Relaxed surfaces of AlMnO2 (R-3m)

Miller indices refer to the conventional cell with roughly a = 2.9 Å, c = 17.6 Å. A slab's termination, or an adsorbate's site, needn't be the most stable one. Unless it was free, the lattice is the bulk crystal's, which may come from another functional.

A (0001) slab (8 Al, 8 Mn and 16 O atoms), relaxed in r2SCAN:
32
Lattice="2.8687 0 0 0 9.8084 0 0 0 25.9135" pbc="T T F"
Mn 1.42 2.931 7.183
Mn 1.42 7.835 7.183
O 1.42 1.649 8.81
O 2.854 4.015 8.769
O 1.42 6.553 8.81
O 2.854 8.919 8.769
Al 1.42 4.889 9.701
Al 1.42 9.793 9.701
Al 2.854 2.423 9.814
Al 2.854 7.327 9.814
O 2.854 0.779 10.721
O 2.854 5.683 10.721
O 1.42 3.257 10.761
O 1.42 8.162 10.761
Mn 2.854 0.754 12.656
Mn 1.42 3.285 12.687
Mn 2.854 5.658 12.656
Mn 1.42 8.189 12.687
O 2.854 0.782 14.582
O 1.42 3.26 14.622
O 2.854 5.686 14.582
O 1.42 8.164 14.622
Al 1.42 1.617 15.528
Al 1.42 6.521 15.529
Al 2.854 4.055 15.642
Al 2.854 8.959 15.642
O 2.854 2.39 16.533
O 2.854 7.294 16.533
O 1.42 0.025 16.574
O 1.42 4.928 16.574
Mn 2.854 1.109 18.16
Mn 2.854 6.013 18.16

A (0001) slab (8 Al, 8 Mn and 16 O atoms), relaxed in r2SCAN with the first 12 atoms held:
32
Lattice="2.8687 0 0 0 9.8084 0 0 0 23.9713" pbc="T T F"
Mn 0 1.576 11.016
Mn 1.434 4.115 11.013
Mn 0 6.48 11.016
Mn 1.434 9.019 11.013
O 0 1.623 12.961
O 1.434 4.062 12.955
O 0 6.527 12.961
O 1.434 8.966 12.955
Al 1.434 2.434 13.931
Al 0 4.885 13.913
Al 1.434 7.338 13.931
Al 0 9.789 13.913
O 1.434 2.411 7.303
O 0 4.862 7.305
O 1.434 7.315 7.303
O 0 9.767 7.305
Al 1.434 0.768 7.996
Al 0 3.219 8.003
Al 1.434 5.672 7.996
Al 0 8.123 8.003
O 0 1.614 9.246
O 1.434 4.059 9.245
O 0 6.518 9.246
O 1.434 8.963 9.245
O 1.434 0.798 14.886
O 0 3.255 14.892
O 1.434 5.703 14.886
O 0 8.159 14.892
Mn 1.434 0.747 16.927
Mn 0 3.307 16.933
Mn 1.434 5.651 16.927
Mn 0 8.211 16.933

A (01-12) slab (8 Al, 8 Mn and 16 O atoms), relaxed in r2SCAN:
32
Lattice="2.8687 0 0 0 6.039 0 0 0 31.8518" pbc="T T F"
O 1.434 5.879 7.149
Mn 1.434 1.707 7.633
Al 0 4.91 7.725
O 1.434 3.62 8.098
O 0 5.206 9.539
Al 1.434 4.049 10.015
Mn 0 1.035 10.082
O 0 2.916 10.53
O 1.434 4.533 11.86
Mn 1.434 0.382 12.348
Al 0 3.391 12.385
O 1.434 2.243 12.913
O 0 3.885 14.214
Al 1.434 2.74 14.747
Mn 0 5.742 14.788
O 0 1.589 15.266
O 1.434 3.216 16.586
Al 0 2.064 17.105
Mn 1.434 5.101 17.064
O 1.434 0.919 17.638
O 0 2.562 18.938
Al 1.434 1.413 19.467
Mn 0 4.422 19.504
O 0 0.271 19.992
O 1.434 1.888 21.321
Al 0 0.755 21.837
Mn 1.434 3.77 21.769
O 1.434 5.637 22.313
O 0 1.185 23.753
Al 1.434 5.934 24.127
Mn 0 3.097 24.219
O 0 4.964 24.703

A (0 1 -1 11) slab (32 Al, 32 Mn and 64 O atoms), relaxed in r2SCAN:
128
Lattice="11.3633 0 0 -4.1637 10.7847 0 0 0 24.9405" pbc="T T F"
Mn 2.936 2.301 6.703
Mn 8.617 2.301 6.703
O 1.563 0.837 7.48
O 4.289 0.837 7.488
O 7.245 0.837 7.48
O 9.97 0.837 7.488
Al 1.593 10.458 7.974
Al 7.275 10.458 7.974
Al -1.249 10.394 8.072
Al 4.432 10.393 8.072
O -2.694 9.282 8.193
O 0.188 9.284 8.189
O 2.988 9.282 8.193
O 5.87 9.284 8.189
Mn -1.336 6.126 8.397
Mn 1.411 6.127 8.407
Mn 4.345 6.126 8.397
Mn 7.093 6.127 8.407
O 2.937 2.913 8.743
O 8.619 2.913 8.742
O 0.096 2.927 8.832
O 5.778 2.927 8.832
Al 1.484 1.784 9.171
Al 4.381 1.784 9.176
Al 7.166 1.784 9.171
Al 10.063 1.784 9.176
O 0.087 0.532 9.602
O 5.769 0.532 9.602
O 2.915 0.559 9.649
O 8.597 0.559 9.649
Mn -2.68 8.158 9.725
Mn 0.127 8.156 9.716
Mn 3.002 8.158 9.725
Mn 5.809 8.156 9.716
O -1.31 5.027 10.097
O 1.54 5.026 10.101
O 4.372 5.027 10.097
O 7.222 5.026 10.101
Al 0.107 3.819 10.435
Al 2.95 3.83 10.434
Al 5.789 3.819 10.435
Al 8.632 3.83 10.434
O 1.546 2.623 10.887
O 4.339 2.625 10.89
O 7.228 2.623 10.887
O 10.02 2.625 10.89
Mn -1.253 10.236 11.19
Mn 4.429 10.236 11.19
Mn 1.563 10.254 11.192
Mn 7.244 10.254 11.192
O -2.71 7.134 11.417
O 0.144 7.128 11.407
O 2.972 7.134 11.417
O 5.826 7.128 11.407
Al -1.29 5.914 11.775
Al 1.552 5.905 11.791
Al 4.392 5.914 11.775
Al 7.233 5.905 11.791
O 0.12 4.706 12.168
O 2.97 4.712 12.165
O 5.802 4.706 12.168
O 8.652 4.712 12.165
Mn 4.356 1.54 12.466
Mn 10.038 1.54 12.466
Mn 1.51 1.557 12.475
Mn 7.192 1.557 12.475
O -1.268 9.17 12.775
O 1.582 9.176 12.773
O 4.414 9.17 12.775
O 7.264 9.176 12.773
Al 0.151 7.977 13.149
Al 5.832 7.977 13.149
Al -2.689 7.968 13.166
Al 2.992 7.968 13.166
O -1.27 6.748 13.523
O 4.412 6.748 13.523
O 1.558 6.754 13.534
O 7.24 6.754 13.534
Mn 0.14 3.628 13.748
Mn 5.821 3.628 13.748
Mn 2.955 3.646 13.75
Mn 8.637 3.646 13.75
O 1.527 0.472 14.05
O 4.32 0.474 14.053
O 7.209 0.472 14.05
O 10.002 0.474 14.053
Al -1.248 10.052 14.507
Al 1.595 10.063 14.505
Al 4.434 10.052 14.507
Al 7.277 10.063 14.505
O -2.669 8.855 14.843
O 0.162 8.856 14.839
O 3.012 8.855 14.843
O 5.844 8.856 14.839
Mn -1.3 5.724 15.216
Mn 1.575 5.726 15.224
Mn 4.382 5.724 15.216
Mn 7.257 5.726 15.224
O 2.951 2.538 15.291
O 8.632 2.538 15.291
O 0.097 2.565 15.339
O 5.779 2.565 15.339
Al 1.485 1.314 15.764
Al 4.382 1.313 15.77
Al 7.166 1.314 15.764
Al 10.064 1.313 15.77
O 0.088 0.17 16.109
O 5.77 0.17 16.109
O 2.929 0.185 16.198
O 8.61 0.185 16.198
Mn -2.643 7.756 16.543
Mn 0.291 7.755 16.533
Mn 3.039 7.756 16.543
Mn 5.973 7.755 16.533
O -1.285 4.6 16.747
O 4.396 4.6 16.747
O 1.514 4.598 16.752
O 7.196 4.598 16.752
Al 2.952 3.489 16.869
Al 8.633 3.488 16.869
Al 0.109 3.424 16.966
Al 5.791 3.424 16.966
O 1.577 2.26 17.453
O 4.303 2.26 17.461
O 7.259 2.26 17.453
O 9.985 2.26 17.461
Mn 2.93 0.796 18.238
Mn 8.612 0.796 18.237

A (01-18) slab (16 Al, 16 Mn and 32 O atoms), relaxed in r2SCAN:
64
Lattice="2.8687 0 0 0 17.4922 0 0 0 26.0419" pbc="T T F"
O 1.434 1.696 7.196
Mn 0 7.251 7.226
O 1.434 10.442 7.196
Mn 0 15.997 7.226
Al 0 2.876 7.471
O 1.434 4.085 7.515
Al 0 11.622 7.471
O 1.434 12.831 7.515
O 0 8.542 8.781
O 0 17.289 8.781
Al 1.434 1.031 8.919
Mn 1.434 5.378 8.862
Al 1.434 9.777 8.919
Mn 1.434 14.124 8.862
O 0 2.268 9.248
O 0 11.015 9.248
O 1.434 6.654 10.372
O 1.434 15.4 10.372
Al 0 7.931 10.549
Al 0 16.677 10.549
Mn 0 3.544 10.633
Mn 0 12.291 10.633
O 1.434 0.416 10.784
O 1.434 9.162 10.784
O 0 4.853 12.036
O 0 13.599 12.036
Mn 1.434 1.726 12.202
Al 1.434 6.103 12.192
Mn 1.434 10.472 12.202
Al 1.434 14.849 12.192
O 0 7.348 12.372
O 0 16.094 12.372
O 1.434 3.003 13.67
O 1.434 11.749 13.67
Al 0 4.248 13.85
Mn 0 8.625 13.84
Al 0 12.994 13.85
Mn 0 17.371 13.84
O 1.434 5.498 14.006
O 1.434 14.244 14.006
O 0 1.189 15.258
O 0 9.935 15.257
Mn 1.434 6.806 15.409
Mn 1.434 15.553 15.409
Al 1.434 2.42 15.493
Al 1.434 11.166 15.493
O 0 3.697 15.67
O 0 12.443 15.67
O 1.434 8.082 16.794
O 1.434 16.828 16.794
Al 0 0.574 17.123
Al 0 9.32 17.123
Mn 0 4.973 17.18
Mn 0 13.719 17.18
O 1.434 1.808 17.261
O 1.434 10.554 17.261
O 0 6.266 18.527
O 0 15.012 18.527
Al 1.434 7.475 18.571
Al 1.434 16.221 18.571
Mn 1.434 3.1 18.816
O 0 8.655 18.845
Mn 1.434 11.846 18.816
O 0 17.401 18.845
